Relaxed surfaces of FeNi2 (I41/amd)

Miller indices refer to the conventional cell with roughly a = 3.5 Å, c = 21.1 Å. A slab's termination, or an adsorbate's site, needn't be the most stable one. Unless it was free, the lattice is the bulk crystal's, which may come from another functional.

A (116) slab (20 Fe and 40 Ni atoms, net moment 90 μB), relaxed in r2SCAN:
60
Lattice="4.9818 0 0 0 12.9838 0 0 0 22.3264" pbc="T T F"
Fe 3.09 0.319 7.053
Ni 0.596 0.354 7.126
Fe 4.432 2.569 7.131
Ni 0.662 4.704 7.128
Ni 3.164 4.694 7.136
Fe 1.892 6.811 7.053
Ni 4.386 6.846 7.126
Fe 0.55 9.06 7.131
Ni 1.818 11.186 7.136
Ni 4.32 11.196 7.128
Ni 1.934 2.518 7.169
Ni 3.047 9.01 7.169
Fe 1.855 1.15 9.138
Ni 4.339 1.13 9.124
Ni 0.63 3.277 9.139
Ni 3.122 3.281 9.145
Ni 1.884 5.448 9.113
Fe 4.383 5.399 9.078
Ni 0.643 7.622 9.124
Fe 3.127 7.641 9.138
Ni 1.86 9.773 9.145
Ni 4.352 9.769 9.139
Fe 0.599 11.89 9.078
Ni 3.098 11.94 9.113
Ni 0.611 1.854 11.167
Ni 3.102 1.852 11.159
Fe 1.864 3.993 11.151
Ni 4.353 4.01 11.165
Fe 0.627 6.205 11.175
Ni 3.12 6.188 11.161
Ni 1.879 8.344 11.159
Ni 4.37 8.346 11.167
Ni 0.629 10.501 11.165
Fe 3.118 10.485 11.151
Ni 1.862 12.68 11.161
Fe 4.355 12.697 11.175
Ni 0.631 0.425 13.182
Ni 3.121 0.429 13.187
Ni 1.848 2.576 13.202
Fe 4.346 2.557 13.188
Ni 0.607 4.75 13.213
Fe 3.089 4.799 13.248
Ni 1.861 6.921 13.187
Ni 4.351 6.917 13.182
Fe 0.636 9.048 13.188
Ni 3.134 9.068 13.202
Ni 4.375 11.242 13.213
Fe 1.892 11.291 13.248
Fe 1.941 1.137 15.195
Ni 4.425 1.188 15.158
Ni 3.087 3.352 15.2
Ni 1.829 5.494 15.198
Ni 4.309 5.504 15.19
Fe 3.041 7.629 15.195
Ni 0.557 7.68 15.158
Ni 1.895 9.844 15.2
Ni 0.673 11.996 15.19
Ni 3.153 11.985 15.198
Fe 0.599 3.387 15.273
Fe 4.383 9.879 15.273

A (118) slab (24 Fe and 48 Ni atoms, net moment 107.9 μB), relaxed in r2SCAN with the first 28 atoms held:
72
Lattice="4.9818 0 0 2.4909 14.5605 0 0 0 24.759" pbc="T T F"
Ni 1.868 1.541 10.408
Fe 4.359 1.558 10.423
Ni 3.114 3.676 10.703
Ni 5.604 3.677 10.704
Fe 1.868 5.795 10.983
Ni 4.359 5.812 10.999
Ni 3.114 7.969 11.316
Fe 5.604 7.986 11.332
Ni 1.868 10.104 11.611
Ni 4.359 10.105 11.612
Fe 3.114 12.223 11.891
Ni 5.604 12.24 11.907
Fe 4.359 14.414 12.24
Ni 6.85 14.397 12.224
Ni 0.623 1.971 12.519
Ni 3.114 1.973 12.52
Ni 1.868 4.107 12.816
Fe 4.359 4.09 12.8
Fe 3.114 6.282 13.148
Ni 5.604 6.265 13.132
Ni 1.868 8.401 13.428
Ni 4.359 8.399 13.427
Ni 3.114 10.535 13.724
Fe 5.604 10.518 13.708
Ni 4.359 12.693 14.04
Fe 6.85 12.71 14.056
Ni 0.623 0.268 14.337
Ni 3.114 0.267 14.336
Ni 3.129 7.147 7.186
Ni 5.624 7.136 7.179
Fe 1.877 9.175 7.35
Ni 4.376 9.219 7.424
Fe 5.532 11.386 7.724
Ni 3.043 11.335 7.753
Ni 4.321 13.498 8.018
Ni 6.801 13.493 8.024
Fe 0.603 1.032 8.237
Ni 3.087 1.058 8.313
Fe 1.937 3.248 8.616
Ni 4.422 3.189 8.648
Ni 3.134 5.349 8.879
Ni 5.637 5.341 8.888
Ni 1.88 7.498 9.2
Fe 4.379 7.461 9.162
Fe 3.122 9.692 9.518
Ni 5.623 9.677 9.507
Ni 4.351 11.798 9.804
Ni 6.841 11.804 9.812
Fe 5.584 13.911 10.045
Ni 3.103 13.955 10.089
Fe 1.858 2.378 14.623
Ni 4.341 2.396 14.638
Ni 3.103 4.546 14.946
Fe 5.586 4.594 14.99
Ni 1.859 6.701 15.218
Ni 4.349 6.708 15.232
Ni 5.6 8.856 15.508
Fe 3.093 8.838 15.556
Ni 6.833 11.044 15.849
Fe 4.361 11.031 16.026
Ni 3.125 13.143 16.108
Ni 5.639 13.157 16.105
Ni 1.923 0.745 16.388
Fe 4.423 0.699 16.423
Ni 0.599 2.875 16.725
Fe 3.096 2.901 16.802
Ni 1.833 4.983 17.007
Ni 4.334 4.99 17.013
Ni 3.075 7.119 17.29
Fe 5.593 7.087 17.301
Ni 4.406 9.153 17.565
Fe 1.922 9.36 17.556

A (114) slab (20 Fe and 40 Ni atoms, net moment 90.2 μB), relaxed in r2SCAN:
60
Lattice="4.9818 0 0 2.4909 11.7284 0 0 0 25.0676" pbc="T T F"
Fe 0.721 2.596 7.181
Ni 3.219 2.603 7.259
Ni 1.879 0.529 7.525
Ni 4.361 0.515 7.531
Ni 3.07 10.135 7.925
Fe 5.551 10.17 7.885
Fe 1.887 7.967 8.191
Ni 4.38 8.008 8.248
Ni 3.118 5.907 8.601
Ni 5.617 5.909 8.601
Ni 1.849 3.796 8.941
Fe 4.352 3.852 8.955
Ni 0.627 1.626 9.35
Fe 3.12 1.561 9.326
Ni 4.356 11.209 9.743
Ni 6.849 11.213 9.75
Fe 3.118 9.111 10.1
Ni 5.617 9.096 10.096
Fe 4.359 6.898 10.413
Ni 1.865 6.948 10.452
Ni 3.104 4.825 10.849
Ni 5.599 4.822 10.851
Fe 1.861 2.74 11.222
Ni 4.349 2.711 11.211
Fe 0.622 0.537 11.599
Ni 3.112 0.554 11.598
Ni 4.362 10.158 11.981
Ni 6.855 10.156 11.977
Ni 3.114 8.035 12.346
Fe 5.604 8.062 12.358
Fe 1.869 5.873 12.71
Ni 4.359 5.899 12.721
Ni 3.11 3.777 13.087
Ni 5.599 3.778 13.09
Ni 1.87 1.652 13.47
Fe 4.36 1.669 13.469
Fe 5.612 11.194 13.846
Ni 3.124 11.224 13.856
Ni 4.369 9.11 14.218
Ni 6.855 9.112 14.217
Ni 5.608 6.987 14.616
Fe 3.113 7.036 14.654
Ni 1.855 4.839 14.972
Fe 4.354 4.823 14.968
Ni 0.623 2.722 15.318
Ni 3.117 2.725 15.324
Fe 1.861 0.645 15.741
Ni 4.355 0.58 15.718
Fe 3.12 10.083 16.113
Ni 5.624 10.138 16.126
Ni 1.855 8.025 16.466
Ni 4.355 8.027 16.467
Ni 3.093 5.926 16.82
Fe 5.586 5.968 16.876
Ni 4.403 3.799 17.143
Fe 1.922 3.764 17.183
Ni 0.621 1.692 17.537
Ni 3.103 1.677 17.542
Ni 4.253 11.332 17.808
Fe 6.752 11.339 17.887

A (001) slab (4 Fe and 8 Ni atoms, net moment 18.2 μB), relaxed in r2SCAN:
12
Lattice="3.5226 0 0 0 3.5226 0 0 0 22.9679" pbc="T T F"
Fe 1.761 0.881 7.051
Ni 0 2.642 7.158
Ni 0 0.881 8.824
Ni 1.761 2.642 8.819
Fe 1.761 0.881 10.555
Ni 0 2.642 10.595
Fe 0 0.881 12.413
Ni 1.761 2.642 12.373
Ni 1.761 0.881 14.144
Ni 0 2.642 14.149
Ni 1.761 2.642 15.81
Fe 0 0.881 15.917
